Relaxed structures: amorphous Zr55Si38Ni7

A learned potential made each cell by melting and quenching, and DFT then relaxed it at 0 K.

A cell of the glass, with its volume free (7 Ni, 38 Si and 55 Zr atoms), relaxed in r2SCAN:
100
Lattice="12.2977 0 0 0 12.2977 0 0 0 12.2977" pbc="T T T"
Zr 4.699 9.413 0.135
Zr 6.486 3.925 0.225
Si 6.08 6.774 0.197
Zr 0.242 2.101 0.31
Si 4.982 12.275 0.263
Zr 2.216 11.596 0.49
Si 3.259 6.988 0.685
Ni 7.276 8.592 0.733
Si 1.874 8.86 0.931
Zr 10.199 12.078 0.907
Zr 2.309 4.344 1.012
Si 11.859 4.963 1.305
Zr 9.644 3.264 1.388
Si 7.37 1.85 1.678
Zr 7.166 11.346 1.669
Si 11.599 7.693 1.758
Si 7.599 6.23 2.107
Si 2.263 1.827 2.211
Ni 0.486 0.44 2.284
Zr 4.892 5.477 2.314
Si 4.45 11.107 2.327
Zr 9.322 8.959 2.445
Zr 0.083 10.284 2.614
Zr 4.912 1.794 2.713
Zr 1.496 6.483 2.923
Ni 10.674 1.31 2.963
Zr 5.878 8.772 2.981
Zr 10.147 5.855 3.258
Ni 2.67 12.12 3.301
Zr 0.237 3.387 3.402
Si 2.985 3.916 3.532
Si 9.999 11.371 3.541
Zr 7.367 3.876 3.759
Zr 2.821 9.374 3.803
Zr 8.146 1.013 4.084
Si 7.734 10.584 4.11
Si 9.946 3.127 4.314
Si 4.023 6.982 4.276
Zr 6.827 6.588 4.835
Zr 11.703 8.134 4.767
Zr 12.134 0.196 4.898
Zr 5.268 11.475 4.908
Si 9.075 7.967 5.027
Zr 2.659 1.904 5.257
Si 0.154 5.595 5.268
Si 2.536 11.567 5.452
Ni 7.073 9.073 5.59
Zr 4.48 4.715 5.682
Si 4.847 8.8 5.688
Si 0.974 9.912 5.954
Zr 5.8 2.073 6.051
Zr 9.766 5.451 6.051
Zr 9.53 10.534 6.2
Si 1.946 4.389 6.345
Zr 12.006 2.944 6.362
Zr 2.307 7.222 6.364
Si 7.571 0.143 6.533
Si 7.055 4.611 6.683
Zr 8.922 2.447 6.884
Si 4.057 0.283 7.242
Si 10.329 7.931 7.205
Si 10.904 0.301 7.513
Si 7.968 8.426 7.553
Zr 3.25 9.894 7.554
Zr 1.315 12.291 7.789
Zr 5.523 7.069 7.932
Zr 6.348 10.587 7.859
Si 3.358 5.458 8.198
Si 10.46 4.176 8.307
Zr 2.883 2.687 8.437
Zr 0.157 9.093 8.43
Ni 6.158 1.024 8.509
Zr 0.544 5.519 8.556
Zr 8.86 6.186 8.814
Zr 5.631 3.703 8.882
Zr 8.627 0.475 9.138
Zr 11.937 2.24 9.233
Zr 9.59 9.623 9.407
Si 4.894 9.411 9.69
Zr 4.103 12.031 9.94
Zr 8.367 3.349 10.087
Si 11.108 7.27 10.105
Si 1.638 10.682 10.077
Zr 2.671 8.178 10.24
Zr 11.482 11.855 10.249
Si 1.695 0.911 10.419
Si 6.748 5.623 10.382
Zr 7.109 8.231 10.365
Si 1.518 3.884 10.674
Si 6.205 1.591 10.769
Zr 3.927 5.432 10.865
Zr 7.035 11.143 10.937
Zr 11.015 4.541 10.954
Si 10.215 1.847 11.329
Zr 3.637 2.285 11.781
Zr 0.782 6.582 11.819
Zr 11.838 9.365 11.823
Ni 8.143 1.253 11.959
Si 9.068 9.671 12.112
Zr 9.422 6.76 12.273

A cell of the glass, with its volume free (7 Ni, 38 Si and 55 Zr atoms), relaxed in r2SCAN:
100
Lattice="12.3008 0 0 0 12.3008 0 0 0 12.3008" pbc="T T T"
Si 3.337 10.139 0.004
Zr 5.618 8.912 0.157
Si 11.583 0.887 0.45
Si 4.343 1.49 0.583
Zr 0.073 3.542 0.897
Si 2.086 5.59 1.109
Zr 12.008 7.501 1.057
Zr 8.576 7.122 1.209
Zr 4.791 5.858 1.318
Si 6.38 11.406 1.449
Si 10.045 9.513 1.533
Si 5.904 3.355 1.571
Zr 9.261 12.197 1.841
Zr 0.14 10.869 2.025
Si 10.675 5.359 2.091
Zr 2.611 8.473 2.081
Ni 7.793 9.637 2.215
Zr 3.399 11.788 2.158
Si 1.11 1.255 2.272
Zr 3.04 3.174 2.255
Zr 8.908 3.293 2.286
Ni 11.09 1.586 2.517
Si 6.246 7.744 2.478
Zr 6.09 1.174 3.338
Zr 7.145 5.284 3.549
Zr 1.215 5.82 3.733
Si 0.187 8.515 3.656
Zr 5.207 10.005 3.685
Ni 5.158 3.701 3.799
Si 7.741 11.205 3.917
Si 11.717 0.227 4.155
Zr 11.597 3.443 4.2
Zr 4.464 6.583 4.169
Zr 10.279 6.487 4.5
Zr 10.321 10.177 4.52
Si 2.349 8.114 4.741
Zr 7.5 8.326 4.674
Zr 9.167 1.109 4.814
Zr 1.487 10.759 4.777
Si 3.922 12.1 4.848
Zr 1.87 1.64 4.915
Si 3.179 4.052 4.896
Si 9.008 3.896 5.049
Ni 4.668 1.923 5.645
Si 5.395 4.681 5.966
Ni 1.296 3.91 6.139
Zr 6.307 11.91 6.119
Si 12.22 5.604 6.224
Si 9.616 8.317 6.401
Zr 0.28 8.236 6.54
Zr 7.977 5.971 6.602
Zr 3.027 6.177 6.644
Si 5.606 7.304 6.572
Zr 3.742 9.393 6.626
Zr 11.73 0.232 6.797
Zr 7.062 2.749 6.859
Si 9.099 11.361 6.854
Zr 2.71 0.072 7.349
Zr 10.57 3.672 7.276
Si 9.288 1.354 7.489
Zr 7.279 9.336 7.524
Ni 0.905 10.374 7.669
Si 0.98 2.357 7.75
Zr 3.579 3.37 7.769
Si 5.097 1.085 8.011
Zr 10.564 6.647 8.252
Si 5.025 10.918 8.389
Si 2.202 7.817 8.574
Zr 10.507 9.849 8.574
Zr 5.962 5.098 8.691
Zr 0.938 5.085 8.834
Ni 10.297 0.087 9.137
Si 8.598 5.172 9.133
Zr 4.846 8.11 9.068
Zr 7.486 12.242 9.067
Si 3.498 5.705 9.338
Si 0.396 11.93 9.344
Zr 8.738 2.684 9.679
Zr 2.477 10.255 9.699
Zr 2.877 1.662 9.839
Si 5.96 2.462 9.813
Si 6.551 9.87 10.026
Zr 0.025 8.008 10.095
Zr 7.825 7.456 10.214
Zr 11.789 2.05 10.256
Zr 4.933 11.877 11.034
Si 5.398 6.422 11.067
Si 9.398 0.471 11.183
Zr 10.284 5.34 11.373
Zr 2.728 7.333 11.391
Si 10.053 8.309 11.449
Zr 4.017 3.961 11.515
Si 0.622 5.614 11.457
Zr 11.299 10.823 11.518
Zr 7.273 4.523 11.702
Zr 8.22 10.413 11.851
Zr 1.797 0.291 12.014
Si 9.714 2.719 12.14
Si 1.16 9.453 12.154
Zr 7.101 1.467 12.275

A cell of the glass, with its volume free (7 Ni, 38 Si and 55 Zr atoms), relaxed in r2SCAN:
100
Lattice="12.2925 0 0 0 12.2925 0 0 0 12.2925" pbc="T T T"
Zr 0.225 9.171 0.132
Si 0.383 3.093 0.595
Si 3.512 5.744 0.688
Zr 5.606 7.529 0.702
Zr 8.846 9.037 0.712
Zr 7.082 2.802 0.759
Zr 3.619 2.878 1.025
Zr 8.186 11.895 1.04
Si 10.755 4.599 1.056
Zr 0.516 0.47 1.156
Zr 0.822 5.85 1.397
Zr 9.98 2.095 1.482
Zr 8.263 6.01 1.45
Si 5.64 4.814 1.742
Si 10.833 7.556 1.804
Zr 2.81 8.198 1.753
Si 5.778 0.812 1.951
Zr 5.538 10.287 2.044
Si 1.341 10.431 2.374
Zr 3.21 0.149 2.521
Zr 10.712 10.699 2.657
Ni 7.068 8.265 2.798
Si 8.204 3.642 3.225
Si 8.06 10.305 3.224
Zr 0.48 3.105 3.345
Zr 3.452 5.311 3.306
Si 11.159 0.904 3.483
Si 4.852 7.946 3.526
Zr 8.035 0.816 3.681
Si 2.967 2.651 3.72
Zr 10.358 5.375 3.717
Zr 0.348 8.303 3.687
Zr 5.543 2.761 3.928
Zr 6.741 5.96 4.078
Zr 9.326 8.141 4.148
Si 0.836 5.7 4.241
Ni 10.153 2.801 4.338
Si 5.234 12.061 4.299
Zr 3.232 10.048 4.497
Zr 0.615 11.63 4.798
Ni 8.862 10.704 5.312
Zr 6.253 9.449 5.365
Zr 3.128 7.078 5.6
Si 11.007 9.732 5.621
Zr 3.087 0.883 5.743
Si 11.639 4.083 5.78
Si 4.975 4.844 5.824
Zr 10.179 0.797 6.01
Zr 7.922 3.521 6.027
Si 8.769 6.248 6.008
Zr 2.198 4.177 6.099
Si 1.157 9.152 6.156
Zr 11.596 7.016 6.385
Zr 6.976 12.289 6.359
Si 4.48 11.016 6.891
Zr 0.424 1.743 7.04
Ni 2.074 11.072 6.971
Zr 5.181 2.332 7.081
Zr 8.734 8.726 7.366
Zr 6.404 6.707 7.5
Si 9.182 11.323 7.572
Si 10.228 2.961 7.806
Si 1.667 6.508 7.955
Zr 3.272 8.757 8.072
Si 2.715 2.396 8.191
Zr 11.934 10.776 8.302
Zr 4.03 5.289 8.458
Zr 11.891 4.944 8.596
Zr 8.907 5.257 8.637
Zr 8.051 1.683 8.666
Si 6.491 4.066 8.651
Zr 6.033 9.876 8.825
Si 5.805 0.268 8.87
Si 10.452 7.406 8.893
Si 10.938 0.968 9.049
Zr 3.126 12.114 9.106
Ni 1.886 4.281 9.18
Ni 0.283 7.975 9.238
Si 1.623 9.622 9.915
Si 4.963 7.63 10.036
Zr 8.37 11.017 10.048
Zr 4.63 2.476 10.124
Zr 1.058 1.992 10.441
Zr 7.864 7.752 10.369
Ni 7.59 3.253 10.556
Si 10.358 9.185 10.587
Zr 10.39 3.196 10.824
Zr 2.257 7.021 10.83
Si 1.094 11.594 10.982
Si 3.053 4.357 11.092
Si 0.487 4.748 11.116
Zr 5.715 5.183 11.157
Si 8.481 1.249 11.334
Si 8.468 5.185 11.261
Zr 10.793 6.572 11.42
Zr 10.742 11.883 11.503
Zr 5.698 0.167 11.566
Si 6.501 9.896 11.71
Zr 3.596 9.972 11.659
Si 3.023 0.536 11.908

A cell of the glass, with its volume free (7 Ni, 38 Si and 55 Zr atoms), relaxed in r2SCAN:
100
Lattice="12.3209 0 0 0 12.3209 0 0 0 12.3209" pbc="T T T"
Ni 0.032 6.623 0.074
Zr 8.9 11.22 0.084
Si 2.504 2.742 0.247
Si 4.701 3.593 0.342
Zr 8.991 3.68 0.631
Zr 5.695 1.002 0.691
Si 12.094 10.836 0.741
Zr 2.525 5.542 0.884
Zr 1.758 0.384 1.347
Si 8.951 6.301 1.393
Zr 10.918 8.51 1.429
Si 3.436 10.459 1.471
Si 6.463 7.541 1.843
Si 11 2.562 2.033
Zr 6.416 4.841 2.023
Si 1.122 3.443 2.051
Zr 6.24 10.251 2.079
Zr 11.402 5.298 2.237
Si 0.911 7.369 2.272
Zr 8.496 0.945 2.351
Si 8.925 10.244 2.425
Zr 3.712 8.093 2.77
Zr 11.11 12.099 2.858
Zr 3.671 2.699 2.953
Zr 1.027 10.012 3.082
Si 4.209 5.506 3.267
Si 6.145 0.272 3.394
Si 6.561 2.588 3.387
Zr 8.54 7.821 3.719
Zr 9.023 3.694 4.033
Zr 1.719 5.363 4.027
Ni 5.926 6.823 4.049
Si 10.614 9.743 4.008
Si 1.496 0.103 4.266
Zr 4.104 11.301 4.278
Zr 0.119 2.459 4.375
Si 5.849 9.048 4.59
Si 1.938 8.052 4.784
Si 9.71 1.078 4.911
Zr 11.72 7.582 4.947
Zr 8.095 10.923 4.856
Si 11.425 4.85 4.987
Zr 5.365 4.148 5.25
Si 7.485 5.728 5.286
Si 2.633 3.301 5.538
Si 4.221 1.47 5.698
Ni 9.641 5.939 5.747
Zr 7.024 1.317 5.828
Zr 11.629 11.64 5.771
Zr 4.089 7.357 6.134
Zr 2.065 10.3 6.247
Si 9.969 9.454 6.446
Ni 5.033 9.681 6.673
Zr 7.45 8.119 6.756
Zr 10.576 2.826 6.901
Zr 1.703 1.333 7.048
Zr 0.824 4.893 7.049
Si 3.614 4.725 7.27
Si 1.187 7.69 7.264
Si 6.915 10.927 7.445
Zr 9.309 0.006 7.483
Zr 8.217 4.922 7.948
Zr 4.353 11.942 7.876
Zr 5.177 2.685 8.034
Zr 10.474 7.218 8.003
Si 7.885 2.294 8.186
Ni 2.738 6.384 8.396
Zr 12.129 9.657 8.521
Si 1.936 11.458 8.716
Si 11.006 4.758 8.936
Zr 5.363 6.139 8.924
Zr 11.822 0.361 9.002
Si 0.328 2.999 8.954
Zr 3.018 8.957 9.033
Zr 9.012 9.817 9.159
Si 7.967 7.285 9.367
Zr 5.97 9.281 9.414
Zr 6.883 0.232 9.707
Zr 0.589 6.504 9.887
Zr 9.784 2.65 9.986
Zr 3.043 4.063 10.023
Si 9.556 12.258 10.138
Zr 1.981 1.316 10.346
Si 4.601 1.515 10.38
Zr 6.628 3.402 10.635
Si 3.112 6.82 10.722
Si 11.095 8.362 10.759
Ni 11.073 10.592 11.001
Si 0.965 11.272 10.979
Zr 9.935 5.98 11.133
Zr 3.812 11.253 11.124
Ni 4.722 5.464 11.485
Zr 12.303 3.74 11.736
Zr 7.026 6.084 11.652
Si 6.342 10.693 11.719
Si 8.193 1.412 11.866
Zr 4.785 8.355 12.13
Zr 11.095 0.902 12.181
Zr 8.189 8.611 12.237
Zr 1.606 8.844 12.244

A cell of the glass, with its volume free (7 Ni, 38 Si and 55 Zr atoms), relaxed in r2SCAN:
100
Lattice="12.2763 0 0 0 12.2763 0 0 0 12.2763" pbc="T T T"
Zr 11.839 6.646 0.342
Zr 8.037 10.59 0.295
Ni 10.901 4.164 0.494
Ni 6.069 8.906 0.738
Zr 5.215 11.762 0.688
Zr 2.538 2.043 0.796
Si 6.225 1.882 1.137
Zr 2.274 11.17 1.243
Zr 11.345 10.339 1.401
Si 7.273 5.568 1.482
Si 9.124 0.308 1.567
Zr 3.683 8.68 1.596
Zr 2.498 5.556 1.679
Zr 8.575 7.981 1.652
Si 0.383 0.655 1.87
Zr 8.662 3.072 1.899
Si 0.996 8.227 2.061
Si 10.056 5.52 2.199
Zr 0.11 3.314 2.49
Zr 5.246 4.022 2.47
Si 6.447 10.123 2.668
Si 4.024 0.786 2.798
Si 2.791 2.891 3.183
Zr 5.688 7.443 3.279
Zr 6.863 0.568 3.503
Si 0.393 5.858 3.465
Zr 9.156 10.486 3.455
Zr 10.597 0.964 3.645
Ni 1.579 9.811 3.552
Zr 10.923 7.873 3.739
Zr 7.845 5.482 4.053
Zr 4.085 10.703 4.247
Zr 1.514 0.342 4.25
Zr 2.509 7.408 4.305
Si 11.817 10.536 4.331
Si 8.204 8.129 4.443
Si 8.692 2.585 4.747
Si 6.425 3.056 4.809
Zr 10.645 4.468 4.803
Zr 1.9 4.314 5.16
Zr 4.096 1.83 5.316
Si 12.229 2.311 5.275
Zr 4.928 5.176 5.482
Zr 6.876 10.185 5.491
Si 8.977 12.225 5.608
Si 4.617 8.29 5.702
Si 9.446 6.725 6.021
Zr 12.223 6.795 6.3
Zr 1.561 9.479 6.344
Zr 9.808 9.455 6.313
Si 5.418 12.17 6.372
Si 2.901 11.851 6.651
Zr 7.81 4.445 6.755
Zr 11.655 11.893 6.785
Zr 10.201 2.228 7.083
Si 0.057 4.051 7.093
Zr 6.792 7.39 7.08
Ni 5.804 2.763 7.254
Si 3.508 3.502 7.304
Zr 1.44 1.744 7.418
Zr 3.113 6.589 7.352
Si 10.34 5.026 7.695
Zr 4.917 9.923 7.941
Zr 7.656 0.388 7.975
Si 7.782 9.784 8.14
Si 11.734 9.333 8.174
Ni 1.781 4.579 8.402
Zr 4.328 0.647 8.799
Zr 9.574 7.407 8.814
Si 2.586 8.58 9.089
Zr 8.428 3.681 9.206
Zr 4.898 4.591 9.25
Zr 0.306 6.849 9.245
Zr 1.636 11.148 9.164
Si 12.093 0.958 9.413
Si 4.879 7.42 9.404
Si 6.247 2.257 9.483
Si 9.779 1.408 9.644
Si 7.155 6.029 9.666
Zr 9.822 10.901 9.759
Zr 11.594 3.701 9.881
Si 6.592 11.151 10.037
Zr 2.235 2.645 10.175
Ni 11.62 9.104 10.436
Zr 7.169 8.546 10.522
Zr 2.512 6.086 10.708
Zr 4.267 9.754 10.956
Si 3.234 0.15 11.221
Ni 4.805 2.032 11.346
Zr 7.766 1.009 11.378
Si 0.065 11.151 11.351
Si 9.389 3.181 11.521
Si 9.76 8.581 11.53
Zr 9.03 5.886 11.629
Zr 6.726 3.892 11.693
Zr 1.476 8.824 11.664
Si 3.994 4.162 11.943
Zr 5.31 6.558 12.113
Zr 11.106 1.237 12.161
Si 0.862 4.155 12.178

A cell of the glass, with its volume free (7 Ni, 38 Si and 55 Zr atoms), relaxed in r2SCAN:
100
Lattice="12.2915 0 0 0 12.2915 0 0 0 12.2915" pbc="T T T"
Si 8.149 1.647 0.097
Si 8.668 5.774 0.063
Zr 5.78 5.319 0.17
Zr 9.302 11.282 0.541
Zr 9.499 8.425 0.841
Si 2.009 9.54 0.77
Zr 4.218 7.738 0.88
Zr 4.264 11.068 0.998
Si 0.296 4.708 1.059
Si 11.91 11.935 1.105
Zr 2.922 3.985 1.307
Si 3.503 1.299 1.698
Zr 7.976 3.804 1.778
Ni 7.309 6.814 1.828
Zr 6.716 9.667 1.778
Ni 12.081 9.672 1.822
Zr 0.9 7.366 2.103
Zr 9.732 1.119 2.201
Si 5.375 2.946 2.172
Zr 10.358 5.999 2.18
Zr 0.75 1.822 2.306
Zr 6.728 0.496 2.481
Si 10.846 3.429 2.485
Zr 2.065 11.198 3.089
Si 3.021 6.131 3.168
Si 8.769 10.662 3.181
Si 10.842 8.469 3.433
Zr 5.458 5.207 3.468
Si 6.133 7.774 3.64
Zr 11.41 11.3 3.646
Si 4.796 11.206 3.692
Zr 0.671 4.596 3.819
Zr 3.817 1.82 4.266
Zr 8.57 7.191 4.267
Ni 0.583 9.093 4.324
Zr 3.757 8.54 4.423
Si 10.192 4.649 4.503
Si 8.592 0.35 4.621
Zr 7.946 3.084 4.73
Zr 11.212 1.875 4.803
Si 1.619 7.156 4.989
Ni 1.401 0.378 5.191
Zr 6.856 10.086 5.181
Si 1.41 2.622 5.605
Zr 11.39 6.791 5.645
Zr 9.906 9.891 5.678
Si 5.419 3.597 5.901
Zr 2.968 4.938 5.873
Zr 3.713 11.144 6.107
Zr 6.092 6.361 6.282
Si 11.693 11.803 6.259
Zr 6.486 0.753 6.424
Si 8.869 5.6 6.554
Zr 0.981 9.772 6.814
Zr 11.278 3.778 6.889
Si 5.235 8.829 6.959
Zr 9.638 0.984 7.179
Zr 3.631 1.805 7.202
Si 10.963 8.379 7.649
Zr 7.688 3.347 7.698
Zr 3.047 7.385 7.697
Zr 8.252 8.282 7.667
Si 0.731 5.778 7.771
Si 8.106 11.031 7.781
Zr 0.614 0.994 7.943
Si 1.688 3.575 8.011
Si 2.876 11.807 8.65
Zr 4.688 4.58 8.658
Si 7.406 5.817 8.677
Zr 10.638 10.774 8.723
Zr 5.562 10.918 8.666
Zr 10.319 5.667 9.001
Si 5.655 1.866 9.11
Si 9.89 2.809 9.281
Zr 0.554 7.931 9.421
Ni 12.16 3.089 9.54
Zr 5.706 7.677 9.557
Si 0.827 11.056 9.599
Zr 8.024 0.738 9.782
Zr 2.723 2.107 10.004
Si 10.157 8.342 9.983
Ni 8.355 7.003 10.459
Zr 2.982 9.552 10.461
Zr 8.033 9.897 10.528
Zr 7.543 3.863 10.606
Zr 1.275 5.039 10.55
Si 3.469 6.681 10.561
Si 4.214 12.054 10.729
Zr 11.265 0.689 10.842
Si 3.851 4.168 11.15
Si 5.48 9.647 11.398
Zr 11.905 9.802 11.606
Zr 11.271 6.603 11.732
Si 0.76 2.601 11.817
Ni 1.666 7.483 11.821
Zr 1.913 0.029 12.045
Zr 5.34 1.895 11.958
Zr 10.435 3.538 12.004
Si 6.655 11.761 12.039
Si 6.942 7.813 12.063
